Relaxed structures from a DFT study of these cases:
- an O vacancy with 2 Al in place of 2 Hf beside it near the interface of monoclinic HfO2(001) on amorphous SiO2
- an O vacancy near the interface of monoclinic HfO2(001) on amorphous SiO2

They can include metastable forms and reference structures, such as a clean host or a free molecule. Learned potentials proposed many of the starting structures, and made any amorphous part.

A periodic cell (Al2Hf48O177Si39, charge -1, net moment 1 μB), relaxed in HSE06:
266
Lattice="11.4649 0 0 0.1224 11.5557 0 0 0 26.6217" pbc="T T T"
O 10.525 1.823 0.13
O 0.532 4.08 0.076
O 2.899 8.647 0.108
O 7.957 8.82 0.103
O 3.479 11.331 0.097
O 1.198 6.733 0.23
O 6.208 4.157 0.324
O 2.805 2.306 0.523
O 9.637 5.312 0.506
O 0.609 9.309 0.537
O 7.483 0.259 0.633
Hf 5.716 11.409 0.699
O 5.472 7.023 0.773
Hf 3.564 6.788 0.981
Hf 10.018 9.014 0.993
Hf 0.811 2.235 1.247
Hf 7.797 4.487 1.281
Hf 9.149 0.787 1.433
Hf 4.768 3.201 1.409
Hf 0.147 5.588 1.603
Hf 2.436 10.108 1.568
Hf 6.846 7.989 1.692
O 1.224 0.322 1.789
O 8.352 2.686 1.837
O 3.652 4.903 1.765
O 5.889 9.736 1.895
O 10.648 7.351 2.014
O 5.503 1.451 2.369
O 10.157 10.69 2.416
O 7.77 6.172 2.481
O 0.937 3.782 2.557
O 3.314 8.365 2.571
O 8.643 8.672 2.729
O 10.855 1.747 2.763
O 6.335 4.018 2.843
O 1.711 6.274 2.815
O 3.892 10.971 2.784
O 3.583 2.864 3.235
O 10.345 5.115 3.234
O 8.173 0.56 3.299
O 1.281 9.75 3.278
O 5.918 7.591 3.501
Hf 0.252 0.01 3.68
Hf 7.186 2.299 3.714
Hf 2.654 4.627 3.709
Hf 9.523 6.978 3.736
Hf 4.871 9.36 3.758
Hf 4.007 1.063 4.045
Hf 1.794 7.938 4.14
Hf 8.702 10.305 4.124
Hf 10.897 3.359 4.184
Hf 6.35 5.698 4.202
O 1.973 0.804 4.413
O 8.896 3.036 4.531
O 4.354 5.408 4.477
O 6.691 10.035 4.47
O 11.253 7.568 4.574
O 5.899 1.332 5.041
O 1.345 3.655 5.104
O 8.257 5.944 5.132
O 3.668 8.271 5.143
O 10.584 10.569 5.062
O 4.42 10.742 5.348
O 11.197 1.479 5.367
O 6.651 3.793 5.394
O 2.098 6.094 5.403
O 8.991 8.404 5.384
O 3.634 2.055 5.905
O 1.389 8.983 5.912
O 8.323 11.309 5.937
O 10.538 4.394 5.969
O 5.992 6.61 6.058
Hf 1.636 1.752 6.308
Hf 6.325 10.96 6.317
Hf 8.524 4.064 6.372
Hf 3.955 6.386 6.38
Hf 10.883 8.646 6.373
Hf 5.362 2.759 6.73
Hf 3.127 9.686 6.734
Hf 9.947 0.419 6.751
Hf 0.814 5.089 6.808
Hf 7.738 7.368 6.822
O 2.156 11.468 7.039
O 4.408 4.547 7.119
O 6.754 9.137 7.12
O 9.025 2.249 7.165
O 11.342 6.873 7.24
O 6.261 1.052 7.657
O 1.682 3.369 7.701
O 4.021 8.01 7.718
O 10.917 10.291 7.668
O 8.621 5.66 7.779
O 4.82 10.53 7.933
O 0.136 1.288 8.003
O 7.067 3.628 7.993
O 2.499 5.946 8.012
O 9.383 8.215 8.057
O 8.845 0.085 8.536
O 4.347 2.441 8.537
O 2.032 9.341 8.475
O 11.219 4.733 8.641
O 6.728 7.048 8.679
Hf 7.945 1.873 8.922
Hf 3.381 4.239 8.948
Hf 1.147 11.134 8.938
Hf 5.659 8.795 8.971
Hf 10.279 6.544 9.09
Hf 4.74 0.58 9.284
Hf 0.199 2.896 9.397
Hf 7.154 5.219 9.444
Hf 9.38 9.857 9.441
Hf 2.534 7.632 9.474
O 2.747 0.37 9.614
O 5.151 4.862 9.841
O 7.372 9.561 9.772
O 9.695 2.416 9.9
O 0.565 7.194 9.911
O 2.117 3.134 10.243
O 4.484 7.563 10.204
O 11.281 10.21 10.233
O 6.588 0.843 10.257
O 9.018 5.391 10.402
O 7.391 3.289 10.525
O 2.825 5.582 10.593
O 5.04 10.129 10.572
O 0.64 1.078 10.676
O 9.724 7.962 10.734
Al 2.474 1.489 11.091
O 4.302 1.59 11.068
O 2.24 9.006 11.059
O 8.975 10.957 11.195
O 11.316 3.901 11.25
Hf 4.741 5.998 11.542
O 6.767 6.135 11.48
Hf 9.252 3.62 11.602
Hf 7.008 10.446 11.636
Hf 0.174 8.358 11.695
Hf 6.103 2.233 11.769
Hf 10.71 0.065 11.892
Al 3.779 9.66 11.871
Hf 1.609 4.595 12.021
O 4.95 3.861 12.432
Hf 8.43 7.055 12.395
O 1.484 7.014 12.53
O 7.548 8.786 12.45
O 2.516 2.836 12.698
O 11.016 9.875 12.726
O 9.567 1.697 12.78
O 4.007 8.01 12.758
O 7.143 0.674 12.869
O 7.565 3.102 13.037
O 5.209 10.57 13.013
O 9.432 4.912 13.094
O 3.398 5.61 13.173
O 10.477 7.098 13.184
O 0.446 0.68 13.412
Si 3.939 3.06 13.446
Si 2.819 7.111 13.429
O 4.819 1.652 13.572
Si 8.175 1.721 13.624
O 0.575 4.877 13.646
Si 10.649 5.612 13.918
Si 4.904 0.1 14.189
O 7.972 6.789 14.334
O 1.553 9.913 14.329
Si 0.64 11.268 14.648
O 3.756 3.529 14.95
O 2.474 7.52 14.962
O 3.691 11.405 15.01
O 8.078 1.662 15.245
O 10.639 10.838 15.23
O 6.029 0.161 15.346
O 10.467 5.375 15.518
Si 1.719 8.829 15.523
O 9.057 8.767 15.64
Si 8.139 7.435 15.779
O 1.276 0.337 15.971
O 0.219 8.549 16.04
Si 10.377 9.522 16.123
Si 6.758 1.336 16.176
Si 2.812 11.197 16.335
O 5.832 2.675 16.361
Si 4.461 3.565 16.391
O 6.702 7.814 16.388
O 2.601 9.611 16.648
O 4.645 5.133 16.729
O 8.783 6.516 16.981
Si 10.155 5.678 17.065
O 3.394 2.976 17.446
O 3.371 0.343 17.611
O 7.106 0.747 17.642
O 4.5 7.681 17.622
O 10.187 9.974 17.645
O 11.383 6.536 17.678
Si 6.013 8.272 17.753
Si 4.079 6.132 17.876
O 6.273 9.853 17.871
O 2.485 6.039 18.058
O 10.017 4.445 18.151
Si 3.017 1.726 18.375
O 1.453 1.73 18.739
Si 6.966 11.068 18.68
Si 1.071 6.322 18.775
O 6.574 7.632 19.147
Si 9.998 10.501 19.133
O 4.838 5.638 19.218
O 10.715 0.305 19.349
O 8.4 10.711 19.369
O 3.946 1.804 19.681
Si 10.667 4.264 19.653
O 0.617 5.06 19.682
O 1.176 7.646 19.674
Si 0.322 1.397 19.846
O 5.878 11.404 19.823
Si 6.035 6.377 20.004
O 10.932 2.738 20.068
O 10.649 9.398 20.133
O 7.266 5.38 20.267
O 1.78 10.033 20.472
Si 4.767 0.81 20.648
Si 0.653 8.859 20.569
O 9.716 4.848 20.828
O 1.099 0.903 21.197
O 5.394 6.79 21.442
O 5.789 1.701 21.512
Si 8.261 4.995 21.479
O 3.748 11.544 21.491
Si 2.162 11.176 21.568
O 5.19 4.179 22.011
O 7.717 3.58 22.113
O 0.557 8.405 22.121
Si 6.222 2.983 22.367
Si 5.012 5.694 22.566
O 8.254 6.199 22.589
O 1.732 10.562 23.025
O 3.533 5.825 23.138
Si 0.762 9.301 23.446
O 6.01 5.864 23.824
O 6.074 2.455 23.898
Si 7.412 6.624 23.929
O 10.798 9.804 23.977
O 7.139 8.183 24.225
O 10.158 0.691 24.353
O 11.233 2.982 24.444
O 1.747 4.615 24.401
O 8.305 10.41 24.507
O 3.552 1.444 24.603
Si 3.239 5.163 24.595
O 1.359 8.394 24.631
O 10.768 5.514 24.764
Si 9.829 10.758 24.823
Si 4.836 2.43 24.916
O 4.195 3.899 24.95
Si 0.353 4.346 25.089
Si 11.115 1.605 25.232
O 8.204 6.038 25.211
Si 7.295 9.407 25.297
O 1.156 1.077 25.679
O 3.457 6.213 25.738
O 5.972 10.198 25.724
Si 9.713 6.223 25.758
Si 2.789 1.103 25.995
O 10.171 7.725 26.015
Si 1.401 8.214 26.226
O 5.242 1.833 26.382
O 9.992 10.755 26.437

A periodic cell (Al2Hf48O177Si39, charge -1, net moment 1 μB), relaxed in HSE06:
266
Lattice="11.4649 0 0 0.1224 11.5557 0 0 0 26.6217" pbc="T T T"
O 10.53 1.83 0.129
O 0.523 4.088 0.083
O 2.916 8.655 0.103
O 7.974 8.824 0.093
O 3.487 11.341 0.09
O 6.231 4.164 0.308
O 1.222 6.741 0.252
O 2.819 2.321 0.507
O 9.645 5.338 0.499
O 0.628 9.32 0.53
O 7.502 0.282 0.611
Hf 5.737 11.424 0.671
O 5.5 7.045 0.765
Hf 3.594 6.807 0.987
Hf 10.037 9.028 0.99
Hf 0.823 2.255 1.241
Hf 7.812 4.512 1.273
Hf 9.162 0.803 1.424
Hf 4.782 3.213 1.376
Hf 0.166 5.605 1.608
Hf 2.453 10.121 1.564
Hf 6.869 8.014 1.69
O 1.244 0.339 1.784
O 8.377 2.713 1.833
O 3.681 4.925 1.765
O 5.914 9.765 1.89
O 10.681 7.378 2.025
O 5.519 1.475 2.338
O 10.177 10.714 2.412
O 0.96 3.805 2.549
O 7.791 6.199 2.474
O 3.335 8.388 2.577
O 8.668 8.695 2.734
O 10.88 1.772 2.762
O 6.356 4.046 2.831
O 1.729 6.294 2.839
O 3.909 10.992 2.773
O 3.599 2.885 3.202
O 10.364 5.142 3.234
O 8.185 0.585 3.281
O 1.299 9.769 3.28
O 5.934 7.622 3.492
Hf 0.282 0.038 3.677
Hf 7.222 2.337 3.699
Hf 2.695 4.652 3.706
Hf 9.562 7.01 3.744
Hf 4.897 9.394 3.752
Hf 4.034 1.093 4.017
Hf 8.735 10.34 4.119
Hf 10.936 3.391 4.179
Hf 6.381 5.733 4.19
Hf 1.826 7.968 4.156
O 2.002 0.826 4.412
O 8.933 3.056 4.537
O 4.385 5.446 4.478
O 6.724 10.06 4.468
O 11.291 7.581 4.611
O 5.924 1.374 5.014
O 1.378 3.696 5.082
O 8.287 5.985 5.114
O 10.613 10.608 5.059
O 3.701 8.315 5.156
O 4.447 10.781 5.335
O 11.235 1.52 5.364
O 6.689 3.84 5.376
O 2.143 6.145 5.436
O 9.039 8.449 5.404
O 3.664 2.121 5.853
O 1.429 9.042 5.93
O 8.354 11.382 5.911
O 10.584 4.46 5.963
O 6.034 6.671 6.043
Hf 1.675 1.809 6.293
Hf 6.358 11.015 6.294
Hf 8.566 4.108 6.358
Hf 4.002 6.446 6.389
Hf 10.929 8.693 6.397
Hf 9.978 0.461 6.747
Hf 5.382 2.816 6.692
Hf 0.847 5.153 6.812
Hf 7.776 7.42 6.815
Hf 3.169 9.734 6.757
O 4.443 4.608 7.102
O 6.82 9.21 7.128
O 2.235 11.535 7.073
O 9.11 2.311 7.193
O 11.441 6.967 7.324
O 6.293 1.123 7.628
O 1.696 3.434 7.659
O 8.666 5.725 7.734
O 4.076 8.067 7.739
O 10.977 10.347 7.656
O 4.869 10.595 7.894
O 0.175 1.334 7.988
O 7.127 3.666 7.963
O 2.563 6.023 8.078
O 9.442 8.264 8.123
O 8.853 0.106 8.517
O 4.31 2.484 8.451
O 11.281 4.825 8.649
O 2.103 9.385 8.559
O 6.766 7.116 8.654
Hf 7.985 1.921 8.927
Hf 1.182 11.201 8.933
Hf 3.454 4.314 8.962
Hf 5.717 8.875 8.954
Hf 4.794 0.673 9.229
Hf 10.386 6.638 9.168
Hf 0.193 2.955 9.354
Hf 7.263 5.279 9.371
Hf 9.418 9.916 9.484
Hf 2.636 7.67 9.555
O 2.809 0.309 9.728
O 5.267 4.888 9.762
O 7.401 9.605 9.814
O 9.717 2.355 9.965
O 0.669 7.266 10.109
O 6.597 0.96 10.238
O 2.099 3.238 10.175
O 11.287 10.39 10.217
O 9.126 5.393 10.287
O 4.576 7.676 10.254
O 7.441 3.385 10.516
O 5.061 10.323 10.479
O 0.702 1.203 10.649
O 2.973 5.609 10.663
O 4.319 1.777 10.944
O 9.822 8.024 10.862
Al 2.508 1.625 11.091
O 11.264 3.913 11.189
O 2.389 9.084 11.245
O 8.96 11.044 11.202
O 6.952 6.254 11.422
Hf 4.95 6.063 11.504
Hf 9.234 3.716 11.606
Al 3.634 10.355 11.62
Hf 6.992 10.561 11.63
Hf 10.677 0.289 11.777
Hf 6.055 2.392 11.769
Hf 1.552 4.589 11.964
Hf 0.393 8.336 11.961
O 4.943 4.07 12.445
Hf 8.498 7.243 12.462
O 7.505 8.93 12.511
O 2.496 2.8 12.588
O 1.675 6.794 12.581
O 11.02 10.016 12.68
O 7.091 0.779 12.836
O 9.529 1.811 12.807
O 5.021 10.783 12.891
O 9.333 5.144 13.022
O 7.544 3.211 13.059
O 4.29 7.095 13.096
O 10.631 7.187 13.309
O 0.324 0.519 13.389
O 4.796 1.883 13.44
Si 3.787 3.377 13.474
O 0.383 4.745 13.545
O 2.979 4.952 13.546
Si 8.113 1.805 13.627
Si 2.885 6.578 13.656
Si 10.606 5.636 13.937
O 1.343 9.292 13.995
Si 4.713 0.356 14.062
Si 0.29 10.681 14.202
O 8.142 7.006 14.421
O 3.256 0.169 14.679
O 10.373 10.272 15.016
O 3.684 3.239 15.076
O 2.438 7.151 15.097
O 7.948 1.658 15.235
O 5.76 0.275 15.295
Si 1.787 8.594 15.426
O 10.475 5.366 15.535
O 1.06 11.224 15.642
Si 8.146 7.278 15.989
Si 2.613 11.127 15.962
O 2.915 9.528 16.113
Si 6.628 1.327 16.171
O 0.423 8.495 16.279
Si 10.496 9.364 16.332
O 6.662 7.681 16.444
O 9.197 8.434 16.402
O 5.781 2.675 16.525
Si 4.353 3.471 16.494
O 4.495 5.065 16.737
O 8.557 6.042 16.993
Si 10.067 5.484 17.097
O 3.01 0.307 17.292
O 7.03 0.635 17.577
O 3.283 2.928 17.573
O 4.38 7.629 17.578
Si 5.889 8.217 17.731
O 10.51 10.261 17.663
O 11.15 6.48 17.787
O 6.14 9.802 17.799
Si 3.933 6.093 17.859
O 2.332 6.019 17.997
O 10.093 4.206 18.138
Si 2.829 1.561 18.28
Si 6.929 10.954 18.614
O 1.292 1.598 18.753
Si 0.949 6.299 18.776
O 4.681 5.64 19.228
O 6.425 7.633 19.156
O 8.387 10.546 19.206
Si 10.01 10.499 19.158
O 3.827 1.412 19.522
O 10.56 0.312 19.677
Si 10.661 4.191 19.686
O 0.575 5.041 19.725
O 1.135 7.622 19.661
O 5.95 11.276 19.859
Si 0.28 1.352 19.991
Si 5.903 6.363 19.993
O 10.602 9.319 20.109
O 7.144 5.369 20.227
O 10.979 2.733 20.265
O 1.73 10.005 20.482
Si 4.742 0.655 20.591
Si 0.61 8.822 20.57
O 9.614 4.833 20.74
O 1.174 0.876 21.273
O 5.658 1.73 21.367
Si 8.169 4.973 21.409
O 5.316 6.788 21.448
O 3.789 11.402 21.528
Si 2.187 11.105 21.597
O 7.634 3.546 22.025
O 5.117 4.182 22.009
O 0.522 8.367 22.125
Si 6.137 2.955 22.278
O 8.2 6.164 22.537
Si 4.97 5.694 22.579
O 1.761 10.486 23.049
O 3.503 5.838 23.171
Si 0.76 9.251 23.452
O 6.02 2.383 23.798
O 5.992 5.863 23.82
Si 7.405 6.609 23.897
O 10.812 9.788 23.99
O 7.15 8.172 24.209
O 10.17 0.684 24.347
O 11.209 2.991 24.449
O 1.763 4.566 24.429
O 8.32 10.402 24.496
O 3.531 1.439 24.585
Si 3.243 5.145 24.616
O 1.354 8.339 24.635
O 10.799 5.536 24.762
Si 9.841 10.753 24.82
Si 4.83 2.407 24.87
O 4.225 3.89 24.937
Si 0.351 4.344 25.094
Si 11.113 1.608 25.229
O 8.23 6.036 25.167
Si 7.308 9.397 25.28
O 1.155 1.09 25.682
Si 9.726 6.237 25.743
O 5.989 10.194 25.712
O 3.466 6.185 25.766
Si 2.788 1.109 25.988
O 10.184 7.735 26.019
Si 1.416 8.213 26.232
O 5.258 1.832 26.339
O 10.003 10.762 26.434

A periodic cell (Al2Hf48O177Si39, charge -2), relaxed in HSE06:
266
Lattice="11.4649 0 0 0.1224 11.5557 0 0 0 26.6217" pbc="T T T"
O 10.528 1.83 0.124
O 0.518 4.088 0.084
O 2.908 8.657 0.104
O 7.968 8.824 0.089
O 3.486 11.341 0.084
O 1.212 6.74 0.245
O 6.232 4.171 0.303
O 2.812 2.32 0.51
O 9.642 5.34 0.493
O 0.621 9.32 0.536
O 7.499 0.279 0.608
Hf 5.731 11.429 0.686
O 5.487 7.047 0.768
Hf 3.583 6.809 1
Hf 10.03 9.03 0.995
Hf 0.816 2.254 1.245
Hf 7.811 4.514 1.274
Hf 9.158 0.805 1.427
Hf 4.788 3.221 1.387
Hf 0.164 5.606 1.614
Hf 2.449 10.125 1.569
Hf 6.862 8.012 1.692
O 1.233 0.335 1.771
O 8.373 2.712 1.823
O 3.674 4.923 1.757
O 5.912 9.765 1.884
O 10.673 7.376 2.015
O 5.517 1.471 2.329
O 10.174 10.713 2.404
O 7.786 6.2 2.469
O 0.962 3.803 2.552
O 3.333 8.388 2.574
O 8.663 8.695 2.728
O 10.871 1.774 2.752
O 6.353 4.045 2.824
O 1.732 6.296 2.828
O 3.912 10.997 2.761
O 3.624 2.901 3.221
O 10.364 5.144 3.229
O 8.186 0.589 3.279
O 1.308 9.778 3.292
O 5.935 7.628 3.491
Hf 0.278 0.046 3.68
Hf 7.224 2.342 3.704
Hf 2.693 4.657 3.716
Hf 9.554 7.013 3.747
Hf 4.893 9.398 3.754
Hf 4.031 1.094 4.026
Hf 8.731 10.34 4.124
Hf 10.938 3.391 4.187
Hf 6.378 5.737 4.198
Hf 1.82 7.964 4.165
O 1.995 0.866 4.372
O 8.933 3.066 4.524
O 4.382 5.46 4.465
O 6.718 10.063 4.46
O 11.282 7.585 4.597
O 5.926 1.382 5.004
O 1.384 3.694 5.087
O 8.287 5.992 5.109
O 10.613 10.608 5.051
O 3.7 8.322 5.152
O 11.226 1.522 5.346
O 4.44 10.788 5.32
O 6.694 3.852 5.366
O 2.14 6.142 5.427
O 9.032 8.455 5.398
O 3.665 2.082 5.884
O 1.425 8.989 5.946
O 8.349 11.376 5.905
O 10.587 4.455 5.96
O 6.029 6.675 6.042
Hf 1.666 1.8 6.298
Hf 6.349 11.021 6.295
Hf 8.568 4.112 6.362
Hf 3.992 6.45 6.401
Hf 10.919 8.688 6.404
Hf 9.974 0.461 6.749
Hf 5.386 2.834 6.697
Hf 0.855 5.145 6.832
Hf 7.765 7.432 6.828
Hf 3.16 9.733 6.756
O 2.128 11.474 6.96
O 4.426 4.615 7.08
O 6.815 9.222 7.129
O 9.087 2.303 7.168
O 11.428 6.956 7.313
O 6.291 1.119 7.616
O 10.971 10.342 7.644
O 1.71 3.419 7.665
O 8.661 5.731 7.727
O 4.072 8.06 7.744
O 4.853 10.6 7.869
O 0.153 1.345 7.963
O 7.13 3.676 7.953
O 2.55 6.014 8.077
O 9.438 8.264 8.12
O 8.853 0.105 8.515
O 4.402 2.553 8.47
O 11.279 4.815 8.641
O 2.13 9.412 8.577
O 6.764 7.132 8.655
Hf 7.982 1.923 8.93
Hf 1.171 11.217 8.912
Hf 3.445 4.31 8.986
Hf 5.692 8.898 8.968
Hf 4.78 0.691 9.213
Hf 10.385 6.629 9.165
O 2.767 0.558 9.42
Hf 0.229 2.943 9.373
Hf 7.255 5.289 9.37
Hf 9.404 9.915 9.501
Hf 2.638 7.684 9.588
O 5.266 4.917 9.757
O 7.379 9.611 9.822
O 9.71 2.369 9.945
O 0.663 7.25 10.102
O 6.617 0.959 10.238
O 2.09 3.276 10.2
O 11.277 10.388 10.204
O 9.123 5.398 10.279
O 4.59 7.683 10.265
O 7.433 3.395 10.507
O 5.005 10.361 10.47
O 0.678 1.188 10.637
O 2.983 5.626 10.682
O 4.332 1.786 10.923
O 9.816 8.018 10.859
Al 2.536 1.402 11.185
O 11.255 3.916 11.185
O 8.956 11.034 11.214
O 2.368 9.015 11.253
O 6.959 6.255 11.424
Hf 4.953 6.068 11.51
Hf 9.232 3.715 11.593
Hf 6.952 10.565 11.639
Al 3.524 10.464 11.677
Hf 10.676 0.272 11.777
Hf 6.049 2.385 11.755
Hf 1.567 4.541 11.962
Hf 0.414 8.311 11.955
O 4.938 4.066 12.444
Hf 8.504 7.246 12.455
O 7.51 8.928 12.501
O 2.503 2.768 12.601
O 1.663 6.761 12.607
O 11.056 10.001 12.677
O 7.1 0.781 12.839
O 9.526 1.824 12.783
O 5.096 10.754 12.928
O 9.326 5.142 13.018
O 7.539 3.219 13.054
O 4.286 7.063 13.12
O 10.635 7.171 13.314
O 0.261 0.531 13.429
O 4.81 1.869 13.436
Si 3.791 3.355 13.471
O 0.372 4.699 13.544
Si 8.117 1.817 13.613
O 2.969 4.921 13.571
Si 2.878 6.546 13.669
Si 10.611 5.614 13.923
O 1.359 9.28 14.012
Si 4.747 0.342 14.063
Si 0.297 10.669 14.201
O 8.144 7.012 14.427
O 3.298 0.145 14.704
O 10.385 10.241 15.02
O 3.722 3.22 15.082
O 2.444 7.132 15.114
O 7.971 1.675 15.23
O 5.782 0.294 15.316
Si 1.799 8.579 15.436
O 10.477 5.353 15.531
O 1.078 11.212 15.643
Si 8.155 7.271 15.991
Si 2.63 11.109 15.967
O 2.924 9.511 16.136
Si 6.658 1.344 16.173
O 0.439 8.479 16.3
Si 10.511 9.343 16.338
O 9.209 8.417 16.429
Si 4.38 3.47 16.495
O 6.674 7.676 16.46
O 5.818 2.692 16.551
O 4.504 5.066 16.743
O 8.559 6.028 16.995
Si 10.07 5.47 17.088
O 3.008 0.292 17.309
O 7.061 0.645 17.581
O 3.308 2.922 17.575
O 4.389 7.631 17.589
Si 5.898 8.222 17.738
O 10.522 10.253 17.666
O 11.152 6.465 17.787
O 6.153 9.807 17.805
Si 3.94 6.094 17.859
O 2.339 6.015 18.006
O 10.097 4.196 18.141
Si 2.838 1.559 18.277
Si 6.945 10.963 18.61
O 1.301 1.619 18.754
Si 0.951 6.294 18.774
O 4.684 5.642 19.233
O 6.427 7.643 19.17
O 8.398 10.549 19.213
Si 10.021 10.5 19.156
O 3.827 1.413 19.53
O 10.573 0.315 19.67
Si 10.662 4.189 19.688
O 0.576 5.04 19.73
O 1.132 7.619 19.659
O 5.963 11.288 19.857
Si 0.29 1.357 19.987
Si 5.903 6.368 19.998
O 10.61 9.326 20.118
O 7.143 5.372 20.23
O 10.982 2.732 20.274
O 1.742 10 20.481
Si 4.749 0.657 20.591
Si 0.617 8.82 20.571
O 9.613 4.831 20.742
O 1.186 0.874 21.267
O 5.66 1.732 21.373
Si 8.169 4.977 21.412
O 5.314 6.791 21.453
O 3.8 11.395 21.528
Si 2.196 11.102 21.595
O 7.631 3.552 22.031
O 5.113 4.185 22.009
O 0.533 8.365 22.125
Si 6.134 2.96 22.284
O 8.199 6.173 22.535
Si 4.967 5.695 22.583
O 1.766 10.486 23.045
O 3.5 5.844 23.174
Si 0.761 9.254 23.451
O 6.017 2.39 23.803
O 5.994 5.863 23.82
Si 7.404 6.617 23.897
O 10.809 9.796 23.972
O 7.141 8.179 24.207
O 10.167 0.686 24.341
O 11.209 2.992 24.447
O 1.759 4.571 24.43
O 8.317 10.401 24.489
O 3.528 1.447 24.587
Si 3.238 5.153 24.622
O 1.349 8.347 24.638
O 10.795 5.536 24.758
Si 9.839 10.754 24.814
Si 4.827 2.414 24.878
O 4.223 3.898 24.931
Si 0.348 4.346 25.097
Si 11.112 1.608 25.227
O 8.231 6.042 25.161
Si 7.302 9.404 25.283
O 1.154 1.086 25.67
Si 9.726 6.243 25.742
O 5.984 10.205 25.709
O 3.461 6.195 25.767
Si 2.785 1.111 25.991
O 10.181 7.743 26.009
Si 1.409 8.215 26.237
O 5.256 1.84 26.342
O 10.003 10.759 26.425
